Relaxed surfaces of RbVN2 (Pbca)

Miller indices refer to the conventional cell with roughly a = 5.7 Å, b = 11.4 Å, c = 16.2 Å. A slab's termination, or an adsorbate's site, needn't be the most stable one. Unless it was free, the lattice is the bulk crystal's, which may come from another functional.

A (122) slab (160 N, 80 Rb and 80 V atoms), relaxed in r2SCAN+rVV10 with the first 80 atoms held:
320
Lattice="16.2458 0 0 8.0657 18.1505 0 0 0 35.5255" pbc="T T F"
V 3.162 5.871 15.509
V 11.283 5.87 15.51
N 10.339 4.357 15.64
Rb 15.226 5.819 15.619
Rb 19.214 14.914 15.579
N 8.257 9.421 15.721
N 6.362 13.382 15.741
N 20.003 17.92 15.894
N 4.537 0.206 16
N 18.178 4.744 16.153
N 16.284 8.705 16.173
Rb 5.326 3.211 16.314
Rb 9.315 12.307 16.275
N 14.202 13.769 16.253
V 9.267 3.159 16.424
V 17.392 3.16 16.423
V 13.257 12.255 16.383
V 21.378 12.254 16.385
Rb 13.209 3.103 16.53
Rb 17.198 12.198 16.491
N 14.376 10.872 16.556
N 16.393 15.657 16.68
N 4.385 6.209 16.771
N 2.368 1.947 16.909
N 5.914 10.719 16.862
N 12.269 6.102 16.986
N 7.93 15.504 16.986
N 10.253 1.84 17.123
V 7.247 9.574 17.191
Rb 7.256 0.417 17.325
Rb 15.377 0.416 17.327
V 3.299 0.461 17.266
Rb 11.235 9.514 17.28
Rb 19.36 9.515 17.278
N 10.273 17.195 17.341
V 11.244 0.381 17.426
V 15.192 9.494 17.351
N 6.554 7.981 17.62
N 16.162 3.321 17.711
N 8.322 3.963 17.714
N 12.185 12.345 17.812
N 20.591 12.987 17.814
N 13.954 8.327 17.906
V 9.263 15.927 18.099
V 5.315 6.814 18.175
Rb 9.273 6.794 18.245
Rb 17.393 6.793 18.247
Rb 13.251 15.891 18.201
Rb 21.376 15.892 18.199
N 18.3 17.263 18.184
V 13.261 6.734 18.334
V 17.209 15.847 18.259
N 10.255 14.468 18.402
N 12.577 0.804 18.54
N 8.238 10.206 18.54
N 18.139 14.361 18.617
N 14.594 5.589 18.663
N 4.115 0.651 18.846
N 16.123 10.099 18.755
Rb 3.31 4.11 19.035
N 6.131 5.436 18.97
Rb 7.298 13.205 18.995
V 7.25 4.053 19.142
V 15.375 4.054 19.141
V 11.241 13.149 19.101
V 19.362 13.148 19.103
Rb 15.181 13.097 19.211
N 6.306 2.539 19.272
Rb 11.193 4.001 19.251
N 4.224 7.603 19.353
N 18.575 11.564 19.373
N 15.97 16.102 19.526
N 8.57 16.539 19.632
N 14.145 2.926 19.785
N 12.251 6.887 19.805
Rb 1.293 1.394 19.946
Rb 5.282 10.489 19.907
N 10.169 11.951 19.885
V 9.224 10.438 20.015
V 17.345 10.437 20.017
Rb 13.048 6.222 7.651
N 15.987 6.56 8.042
Rb 15.157 9.448 8.209
Rb 6.963 9.594 8.327
N 18.029 8.612 8.473
N 9.751 8.704 8.473
N 15.774 13.727 8.523
V 18.639 10.203 8.592
V 10.367 10.352 8.59
N 12.544 3.738 8.828
Rb 11.996 0.851 8.873
V 17.209 6.979 9.041
N 17.421 11.365 8.967
N 9.043 11.592 8.998
V 9.356 7.033 9.106
N 10.594 5.907 9.336
Rb 4.647 7.172 9.32
N 18.505 5.571 9.362
N 20.142 10.212 9.604
N 11.75 10.378 9.561
V 15.978 12.591 9.637
N 7.981 1.098 9.76
V 7.759 12.649 9.783
V 11.383 4.194 9.91
Rb 19.325 13.635 9.853
Rb 16.087 16.272 9.921
Rb 15.115 4.337 10.011
N 14.345 11.682 10.011
Rb 11.483 13.603 9.956
N 10.17 2.886 10.121
Rb 7.347 4.002 10.112
V 2.891 4.149 10.051
N 6.331 11.773 10.246
N 8.077 6.986 10.307
N 20.505 16.261 10.501
N 1.672 3.05 10.703
N 16.521 7.385 10.656
N 12.451 16.385 10.709
V 9.238 1.45 10.784
V 13.245 10.609 10.782
V 5.124 10.487 10.912
N 10.314 -0.001 11.038
Rb 5.436 0.961 10.951
V 1.021 1.403 10.978
N 2.166 0.173 11.145
N 4.242 4.409 11.11
N 8.296 13.54 11.119
N 6.185 9.078 11.157
N 16.405 13.415 11.236
N 14.135 9.096 11.272
Rb 9.177 10.273 11.481
Rb 17.191 10.331 11.518
N 12.185 4.524 11.551
V 19.402 16.789 11.638
Rb 11.589 7.643 11.656
V 7.144 7.658 11.771
V 15.254 7.765 11.828
V 11.281 16.806 11.772
Rb 23.077 16.795 11.874
Rb 19.198 7.66 12.115
N 14.359 6.288 12.153
N 12.488 11.358 12.199
N 10.361 15.255 12.221
N 18.293 15.383 12.193
N 16.122 1.435 12.257
N 5.953 6.505 12.344
N 8.52 2.045 12.43
N 20.58 10.813 12.44
Rb 13.694 14.369 12.425
V 17.307 14.013 12.636
V 5.108 4.947 12.689
Rb 9.455 4.966 12.726
V 9.219 14.068 12.689
V 13.306 4.987 12.804
Rb 21.202 14.084 12.824
Rb 17.127 4.978 12.948
N 6.297 3.773 13.14
N 8.255 8.08 13.087
N 18.462 12.669 13.073
N 20.391 17.339 13.133
Rb 11.47 2.105 13.316
N 9.996 12.579 13.272
N 12.01 17.395 13.322
N 14.318 3.615 13.39
N 16.166 8.193 13.355
V 7.321 2.306 13.631
V 11.326 11.414 13.575
Rb 3.197 2.204 13.654
V 19.335 11.338 13.713
Rb 7.093 11.437 13.737
Rb 15.136 11.471 13.722
N 6.27 0.876 13.769
V 15.283 2.158 13.769
N 10.56 9.789 13.937
N 3.942 5.181 14.007
N 8.199 14.743 14.012
N 12.377 5.752 14.143
N 16.237 14.291 14.096
Rb 17.183 17.574 14.13
N 18.172 10.061 14.25
N 14.275 0.929 14.489
V 9.318 8.634 14.514
Rb 9.201 17.619 14.509
V 13.32 17.747 14.463
Rb 5.21 8.603 14.594
Rb 13.305 8.594 14.587
V 21.213 17.631 14.623
V 17.268 8.581 14.69
N 14.257 16.271 14.815
N 16.586 2.616 14.899
N 12.217 11.988 14.948
N 18.535 7.324 14.987
N 22.14 16.144 15.037
N 8.097 2.58 15.23
N 20.17 11.927 15.151
N 10.126 7.254 15.267
Rb 11.41 15.009 15.297
Rb 7.34 5.885 15.371
V 7.136 14.965 15.451
V 15.293 14.981 15.452
V 5.214 1.327 20.074
V 13.372 1.343 20.074
Rb 9.097 1.299 20.228
Rb 13.168 10.423 20.154
N 10.381 9.054 20.259
N 12.41 13.728 20.295
N 16.584 4.381 20.374
N 14.613 0.164 20.489
N 18.219 8.984 20.539
N 8.291 4.32 20.578
N 20.168 13.692 20.626
N 6.25 0.037 20.711
V 19.485 7.727 20.836
Rb 7.203 7.714 20.938
Rb 15.298 7.705 20.932
V 23.606 16.827 20.903
V 11.19 7.674 21.011
N 22.479 15.379 21.037
Rb 19.373 16.839 21.017
V 15.253 16.711 21.063
N 18.581 6.247 21.275
N 4.271 2.017 21.43
N 8.13 10.556 21.383
Rb 11.39 16.884 21.395
N 12.309 1.565 21.514
N 16.565 11.127 21.519
N 9.948 6.519 21.588
Rb 5.372 4.837 21.803
Rb 13.414 4.871 21.788
V 17.419 4.97 21.812
V 21.47 14.15 21.757
N 14.237 15.432 21.756
V 13.186 14.002 21.894
Rb 17.311 14.104 21.872
V 9.181 4.894 21.951
N 6.189 12.693 22.135
N 4.342 8.115 22.171
Rb 9.037 14.203 22.209
N 16.563 17.063 22.203
N 10.512 3.729 22.253
N 12.252 8.228 22.438
N 14.21 12.535 22.386
N 8.182 17.119 22.393
N 2.046 3.639 22.453
Rb 19.626 11.33 22.578
Rb 15.551 2.224 22.702
V 7.202 11.321 22.722
V 11.288 2.24 22.837
Rb 11.052 11.342 22.799
V 15.399 11.361 22.836
V 3.201 2.295 22.889
Rb 6.813 1.939 23.1
N 16.173 5.495 23.086
N 11.987 14.263 23.095
N 14.555 9.803 23.182
N 2.215 0.925 23.332
N 10.147 1.053 23.304
N 8.02 4.95 23.326
N 20.631 14.873 23.269
Rb 17.555 8.648 23.411
N 6.149 10.02 23.373
V 5.254 8.543 23.697
Rb 21.742 17.663 23.651
V 13.364 8.65 23.754
V 17.292 17.652 23.753
Rb 8.918 8.665 23.87
V 9.172 17.669 23.887
Rb 3.316 5.977 24.007
Rb 11.331 6.035 24.044
N 8.322 11.784 23.974
N 4.102 2.893 24.289
N 6.372 7.212 24.253
N 12.212 2.768 24.406
N 14.323 7.23 24.368
N 16.265 11.899 24.415
N 18.342 16.135 24.381
V 19.486 14.905 24.548
N 10.194 16.309 24.487
V 15.384 5.821 24.613
Rb 15.072 15.347 24.574
V 7.262 5.699 24.744
V 11.269 14.858 24.741
N 18.836 13.258 24.823
N 16.123 18.073 24.817
N 3.987 8.923 24.869
N 16.248 0.047 25.025
N 12.43 9.322 25.219
N 14.176 4.535 25.279
Rb 13.16 12.306 25.414
N 10.337 13.422 25.404
N 6.163 4.626 25.514
Rb 5.392 11.971 25.514
V 17.617 12.159 25.474
Rb 4.421 0.036 25.604
Rb 9.024 2.705 25.569
V 9.125 12.114 25.615
Rb 17.429 2.673 25.672
V 12.749 3.659 25.743
N 12.526 15.21 25.766
V 4.53 3.717 25.889
N 16.611 6.096 25.922
N 8.757 5.93 25.964
Rb 15.86 9.136 26.206
N 9.913 10.401 26.19
N 18.248 10.737 26.163
V 11.151 9.275 26.419
N 11.464 4.716 26.527
V 19.545 9.329 26.485
N 3.087 4.943 26.559
N 7.963 12.57 26.698
Rb 8.511 15.457 26.653
V 10.14 5.956 26.936
V 18.114 6.105 26.933
N 4.733 2.581 27.003
N 10.757 7.604 27.053
N 18.725 7.696 27.053
Rb 13.545 6.714 27.198
Rb 5.351 6.86 27.317
N 4.52 9.748 27.484
Rb 7.459 10.086 27.874

A (122) slab (160 N, 80 Rb and 80 V atoms), relaxed in r2SCAN+rVV10 with the first 80 atoms held:
320
Lattice="16.2458 0 0 8.0657 18.1505 0 0 0 35.5255" pbc="T T F"
V 3.162 5.871 15.509
V 11.283 5.87 15.51
N 10.339 4.357 15.64
Rb 15.226 5.819 15.619
Rb 19.214 14.914 15.579
N 8.257 9.421 15.721
N 6.362 13.382 15.741
N 20.003 17.92 15.894
N 4.537 0.206 16
N 18.178 4.744 16.153
N 16.284 8.705 16.173
Rb 5.326 3.211 16.314
Rb 9.315 12.307 16.275
N 14.202 13.769 16.253
V 9.267 3.159 16.424
V 17.392 3.16 16.423
V 13.257 12.255 16.383
V 21.378 12.254 16.385
Rb 13.209 3.103 16.53
Rb 17.198 12.198 16.491
N 14.376 10.872 16.556
N 16.393 15.657 16.68
N 4.385 6.209 16.771
N 2.368 1.947 16.909
N 5.914 10.719 16.862
N 12.269 6.102 16.986
N 7.93 15.504 16.986
N 10.253 1.84 17.123
V 7.247 9.574 17.191
Rb 7.256 0.417 17.325
Rb 15.377 0.416 17.327
V 3.299 0.461 17.266
Rb 11.235 9.514 17.28
Rb 19.36 9.515 17.278
N 10.273 17.195 17.341
V 11.244 0.381 17.426
V 15.192 9.494 17.351
N 6.554 7.981 17.62
N 16.162 3.321 17.711
N 8.322 3.963 17.714
N 12.185 12.345 17.812
N 20.591 12.987 17.814
N 13.954 8.327 17.906
V 9.263 15.927 18.099
V 5.315 6.814 18.175
Rb 9.273 6.794 18.245
Rb 17.393 6.793 18.247
Rb 13.251 15.891 18.201
Rb 21.376 15.892 18.199
N 18.3 17.263 18.184
V 13.261 6.734 18.334
V 17.209 15.847 18.259
N 10.255 14.468 18.402
N 12.577 0.804 18.54
N 8.238 10.206 18.54
N 18.139 14.361 18.617
N 14.594 5.589 18.663
N 4.115 0.651 18.846
N 16.123 10.099 18.755
Rb 3.31 4.11 19.035
N 6.131 5.436 18.97
Rb 7.298 13.205 18.995
V 7.25 4.053 19.142
V 15.375 4.054 19.141
V 11.241 13.149 19.101
V 19.362 13.148 19.103
Rb 15.181 13.097 19.211
N 6.306 2.539 19.272
Rb 11.193 4.001 19.251
N 4.224 7.603 19.353
N 18.575 11.564 19.373
N 15.97 16.102 19.526
N 8.57 16.539 19.632
N 14.145 2.926 19.785
N 12.251 6.887 19.805
Rb 1.293 1.394 19.946
Rb 5.282 10.489 19.907
N 10.169 11.951 19.885
V 9.224 10.438 20.015
V 17.345 10.437 20.017
Rb 13.046 6.234 7.675
N 15.99 6.555 8.05
Rb 15.158 9.451 8.217
Rb 6.961 9.611 8.325
N 18.035 8.612 8.47
N 9.743 8.709 8.544
N 15.769 13.721 8.521
V 18.645 10.203 8.594
V 10.366 10.359 8.602
N 12.542 3.738 8.833
Rb 12.028 0.846 8.891
V 17.208 6.984 9.048
N 17.427 11.367 8.969
N 9.051 11.602 9.008
V 9.336 7.022 9.121
N 10.577 5.895 9.343
Rb 4.655 7.163 9.314
N 18.494 5.579 9.4
N 20.15 10.214 9.602
N 11.762 10.4 9.556
V 15.986 12.592 9.638
N 7.978 1.084 9.765
V 7.762 12.651 9.802
V 11.378 4.188 9.918
Rb 11.477 13.613 9.934
Rb 19.351 13.618 9.863
Rb 16.094 16.266 9.914
Rb 15.13 4.321 10.011
N 14.358 11.684 10.031
N 10.177 2.873 10.12
Rb 7.341 3.987 10.091
V 2.905 4.158 10.074
N 8.059 6.957 10.323
N 6.329 11.779 10.272
N 20.506 16.256 10.504
N 1.716 3.024 10.729
N 16.509 7.411 10.654
N 12.437 16.391 10.704
V 9.238 1.44 10.787
V 13.244 10.618 10.789
Rb 5.418 0.961 10.942
V 5.127 10.486 10.916
V 1.017 1.397 10.993
N 18.379 18.142 11.035
N 4.278 4.421 11.109
N 8.296 13.568 11.127
N 2.112 0.125 11.182
N 6.19 9.076 11.16
N 16.416 13.429 11.232
N 14.121 9.098 11.287
Rb 9.173 10.264 11.482
Rb 17.188 10.33 11.518
N 12.18 4.517 11.556
Rb 11.582 7.646 11.648
V 19.407 16.787 11.645
V 7.14 7.656 11.781
V 15.246 7.769 11.831
V 11.275 16.79 11.784
Rb 23.093 16.791 11.86
N 14.36 6.281 12.145
Rb 19.199 7.659 12.108
N 16.081 1.459 12.243
N 12.479 11.369 12.203
N 18.3 15.386 12.204
N 10.401 15.219 12.251
N 8.516 2.036 12.422
N 5.943 6.521 12.376
N 20.576 10.804 12.444
Rb 13.692 14.365 12.416
V 17.311 14.013 12.639
V 5.114 4.953 12.697
Rb 9.443 4.976 12.724
V 9.226 14.058 12.698
V 13.303 4.992 12.805
Rb 21.22 14.077 12.823
Rb 17.126 4.98 12.945
N 8.262 8.078 13.091
N 18.463 12.669 13.071
N 20.396 17.346 13.13
N 6.312 3.786 13.156
Rb 11.467 2.113 13.325
N 9.972 12.554 13.287
N 12.015 17.397 13.324
N 14.308 3.624 13.414
N 16.161 8.192 13.359
V 7.319 2.31 13.632
V 11.32 11.409 13.58
Rb 3.199 2.208 13.653
V 19.335 11.335 13.713
Rb 7.09 11.425 13.74
Rb 15.132 11.47 13.723
N 6.264 0.887 13.769
V 15.276 2.165 13.772
N 10.569 9.778 13.941
N 3.937 5.173 14.01
N 8.209 14.749 14.019
N 12.37 5.764 14.137
N 16.238 14.29 14.097
Rb 17.182 17.577 14.136
N 18.17 10.063 14.251
N 14.271 0.934 14.501
V 9.32 8.63 14.517
Rb 9.197 17.628 14.503
V 13.321 17.749 14.463
Rb 5.204 8.602 14.597
Rb 13.305 8.595 14.589
V 21.218 17.635 14.624
V 17.267 8.58 14.689
N 14.261 16.274 14.814
N 16.588 2.615 14.897
N 18.535 7.324 14.986
N 12.213 11.988 14.954
N 22.144 16.148 15.034
N 8.104 2.572 15.226
N 20.171 11.926 15.15
N 10.122 7.249 15.276
Rb 11.409 15.011 15.297
Rb 7.338 5.888 15.374
V 7.139 14.965 15.45
V 15.293 14.981 15.451
V 5.215 1.327 20.074
V 13.369 1.343 20.075
Rb 9.098 1.297 20.228
N 10.386 9.059 20.25
Rb 13.169 10.42 20.151
N 12.404 13.735 20.3
N 16.583 4.382 20.375
N 14.61 0.16 20.491
N 18.219 8.984 20.54
N 8.295 4.32 20.572
N 20.165 13.693 20.628
N 6.246 0.034 20.712
V 19.486 7.728 20.836
Rb 7.203 7.713 20.936
Rb 15.303 7.706 20.928
V 23.601 16.823 20.901
V 11.188 7.678 21.009
N 22.482 15.374 21.025
Rb 19.376 16.83 21.022
V 15.252 16.709 21.062
N 18.584 6.245 21.274
N 4.27 2.018 21.429
N 8.137 10.544 21.389
Rb 11.391 16.882 21.389
N 12.299 1.559 21.506
N 16.571 11.135 21.516
N 9.938 6.53 21.585
Rb 5.375 4.838 21.803
Rb 13.418 4.883 21.786
V 17.418 4.973 21.812
V 21.477 14.143 21.754
N 14.243 15.421 21.756
V 9.188 4.899 21.946
V 13.189 13.998 21.894
Rb 17.309 14.1 21.872
N 6.199 12.684 22.112
N 10.536 3.754 22.238
N 4.346 8.116 22.167
Rb 9.041 14.195 22.2
N 16.558 17.061 22.201
N 12.245 8.23 22.435
N 14.195 12.522 22.369
N 8.177 17.112 22.396
N 2.045 3.639 22.454
Rb 19.627 11.328 22.581
Rb 15.533 2.231 22.703
V 7.205 11.316 22.72
V 11.281 2.25 22.828
Rb 11.064 11.332 22.802
V 15.393 11.355 22.828
V 3.196 2.295 22.886
Rb 6.816 1.943 23.11
N 16.177 5.504 23.081
N 14.564 9.787 23.15
N 11.992 14.272 23.104
N 2.207 0.922 23.321
N 10.107 1.089 23.275
N 8.028 4.939 23.323
N 20.672 14.849 23.283
Rb 17.555 8.649 23.418
N 6.147 10.027 23.38
V 5.262 8.539 23.694
V 13.368 8.652 23.745
V 17.298 17.668 23.741
Rb 21.726 17.668 23.666
Rb 8.925 8.662 23.878
V 9.166 17.671 23.881
Rb 3.319 5.978 24.007
Rb 11.334 6.044 24.044
N 8.327 11.791 23.969
N 6.386 7.21 24.239
N 4.092 2.879 24.294
N 18.395 16.183 24.343
N 12.212 2.74 24.398
N 14.318 7.232 24.366
N 16.229 11.887 24.417
V 19.491 14.911 24.533
N 10.194 16.316 24.49
V 15.38 5.822 24.61
Rb 15.09 15.347 24.584
V 7.264 5.69 24.736
V 11.27 14.868 24.739
N 18.791 13.284 24.796
N 16.136 18.067 24.822
N 3.998 8.897 24.871
N 16.247 0.052 25.021
N 12.448 9.351 25.202
N 14.178 4.529 25.254
Rb 13.167 12.321 25.435
N 10.33 13.435 25.405
N 6.15 4.624 25.495
Rb 5.378 11.987 25.515
V 17.603 12.15 25.452
Rb 4.414 0.042 25.611
Rb 9.03 2.695 25.591
V 9.13 12.12 25.607
Rb 17.402 2.69 25.662
V 12.745 3.657 25.723
N 12.53 15.224 25.761
V 4.521 3.716 25.887
N 16.604 6.094 25.923
N 8.745 5.908 25.969
N 18.259 10.729 26.126
Rb 15.852 9.145 26.212
N 9.931 10.413 26.182
V 11.172 9.286 26.404
N 11.457 4.706 26.517
V 19.545 9.324 26.477
N 3.08 4.941 26.557
Rb 8.48 15.462 26.635
N 7.965 12.57 26.692
V 10.141 5.949 26.924
V 18.108 6.105 26.932
N 4.738 2.587 27.004
N 10.764 7.599 26.982
N 18.718 7.696 27.055
Rb 13.546 6.697 27.201
Rb 5.349 6.857 27.309
N 4.518 9.753 27.475
Rb 7.462 10.074 27.85

A (112) slab (96 N, 48 Rb and 48 V atoms), relaxed in r2SCAN+rVV10 with the first 66 atoms held:
192
Lattice="12.8706 0 0 5.0905 19.1985 0 0 0 28.8453" pbc="T T F"
N 5.18 9.282 12.227
N 7.69 18.164 12.284
N 11.437 9.089 12.531
N 13.731 10.897 12.642
V 13.653 5.027 12.724
V 16.091 14.655 12.679
Rb 3.22 2.602 12.792
N 12.459 6.358 12.807
V 10.99 7.38 12.812
Rb 5.833 12.185 12.818
V 13.478 16.993 12.79
Rb 5.731 0.104 12.912
N 12.838 3.446 12.919
Rb 8.333 9.689 12.936
N 14.571 15.58 12.856
N 10.753 1.415 13.004
N 15.779 12.94 13.085
N 6.144 3.168 13.359
N 9.085 12.662 13.525
N 0.634 0.683 13.615
V 12.273 1.972 13.763
V 14.925 11.543 13.808
N 4.452 15.342 13.78
Rb 9.721 4.276 13.888
V 4.554 9.083 13.89
Rb 12.202 13.894 13.858
V 7.044 18.698 13.864
N 1.975 5.233 14.04
Rb 7.06 6.611 14.024
Rb 9.549 16.226 14
N 3.908 7.426 14.087
N 3.248 10.266 14.187
N 10.164 7.234 14.391
N 13.032 17.474 14.454
N 7.078 14.442 14.658
N 3.26 0.277 14.805
Rb 13.647 8.483 14.845
N 6.417 17.282 14.759
Rb 16.136 18.097 14.821
Rb 8.384 1.234 14.957
V 3.281 6.01 14.981
Rb 10.994 10.814 14.987
V 8.271 13.166 15.037
V 5.771 15.625 14.955
V 5.833 3.538 15.082
N 5.873 9.366 15.065
N 4.601 4.827 15.23
N 14.11 12.046 15.32
N 11.961 2.342 15.486
N 7.352 4.095 15.842
N 7.417 11.768 15.76
N 5.268 2.064 15.926
Rb 12.374 5.405 15.933
Rb 14.863 15.02 15.909
N 8.625 9.128 15.989
Rb 4.493 12.523 16.028
V 12.206 17.328 16.033
N 10.737 18.351 16.039
V 4.453 0.482 16.121
Rb 2.015 2.908 16.053
V 9.718 7.715 16.055
V 7.105 10.053 16.166
N 9.464 13.811 16.203
N 11.759 15.619 16.314
N 2.635 6.544 16.561
N 5.145 15.427 16.618
Rb 3.765 11.316 7.845
N 13.662 11.423 7.867
N 5.479 1.947 8.184
N 14.837 8.832 8.248
V 13.403 9.933 8.421
V 5.755 17.843 8.382
N 12.64 0.194 8.524
V 3.009 7.456 8.509
N 16.229 13.99 8.454
Rb 5.77 5.365 8.573
N 2.157 5.94 8.602
Rb 8.383 15.336 8.572
Rb 8.16 2.945 8.741
N 4.911 16.385 8.689
V 11.842 1.752 8.775
Rb 11.289 12.791 8.829
N 12.877 3.171 8.999
N 8.703 5.823 9.17
N 3.021 3.305 9.309
N 11.735 15.467 9.308
V 1.665 4.291 9.401
N 6.075 13.379 9.387
V 4.558 14.604 9.351
Rb 14.552 16.351 9.426
N 7.127 17.933 9.38
Rb 11.815 18.774 9.443
V 4.601 2.234 9.53
V 6.915 11.895 9.645
Rb 12.277 6.819 9.652
N 4.246 7.795 9.685
N 6.035 10.383 9.674
Rb 9.485 9.294 9.788
N 10.669 1.441 10.021
N 12.596 9.891 10.001
N 4.12 0.686 10.444
Rb 14.336 12.959 10.435
N 9.665 17.106 10.386
N 5.765 3.21 10.564
N 7.007 7.747 10.618
V 5.64 8.795 10.566
V 8.466 18.311 10.633
V 8.331 6.341 10.692
N 8.323 11.947 10.687
V 10.923 15.803 10.715
Rb 1.178 1.349 10.842
Rb 10.852 4.131 10.924
N 16.766 14.793 11.034
N 1.492 4.877 11.075
N 9.917 14.339 11.287
N 9.884 6.937 11.511
V 9.686 0.953 11.642
N 8.28 1.994 11.624
N 11.131 11.803 11.646
Rb 17.275 17.751 11.584
N 7.72 4.928 11.686
Rb 4.399 5.622 11.741
Rb 14.946 8.364 11.695
V 12.247 10.438 11.727
V 6.991 3.326 11.792
V 9.603 12.727 11.808
Rb 6.997 15.312 11.765
N 14.277 18.428 11.874
N 12.006 16.488 12.001
N 11.19 8.22 16.844
N 8.919 6.28 16.971
V 13.593 11.982 17.037
V 11.114 2.184 17.053
Rb 3.328 9.396 17.081
V 10.949 14.27 17.118
Rb 5.926 19.086 17.104
N 10.385 0.582 17.16
N 9.826 3.516 17.222
V 8.42 4.556 17.203
N 12.065 12.905 17.199
Rb 8.25 16.344 17.15
Rb 5.92 6.957 17.261
N 13.312 17.771 17.335
N 13.279 10.369 17.558
N 3.743 0.633 17.77
N 6.43 9.916 17.811
Rb 7.253 1.379 17.921
Rb 4.057 4.161 18.003
V 12.273 8.905 18.131
V 1.859 6.397 18.213
N 14.873 12.761 18.159
N 16.189 16.962 18.228
V 14.865 18.367 18.154
N 12.34 2.3 18.281
V 4.686 15.913 18.279
N 13.985 4.823 18.402
Rb 8.86 11.749 18.411
N 13.531 7.602 18.459
N 7.437 4.069 18.824
N 10.6 14.817 18.844
Rb 13.711 15.415 19.057
V 3.411 12.813 19.2
N 4.291 14.326 19.172
N 6.079 16.913 19.16
Rb 10.919 17.889 19.193
V 13.505 3.275 19.315
V 3.57 1.219 19.444
Rb 11.381 5.935 19.402
Rb 8.644 8.357 19.419
N 2.214 2.204 19.536
N 3.199 6.775 19.465
N 11.461 9.242 19.537
V 5.767 10.104 19.494
N 4.25 11.329 19.458
N 14.493 18.886 19.675
N 5.229 2.339 19.846
Rb 11.907 11.917 20.016
Rb 9.945 2.565 20.104
V 6.263 3.758 20.07
N 5.414 8.323 20.156
N 8.168 18.768 20.243
Rb 12.335 0.145 20.272
N 5.466 5.316 20.321
Rb 14.813 9.373 20.273
V 7.317 17.252 20.337
N 6.967 10.719 20.391
V 9.793 14.776 20.424
V 4.57 6.865 20.463
N 8.359 15.876 20.597
N 12.626 3.562 20.661
N 9.534 13.286 20.978
Rb 6.56 13.393 21
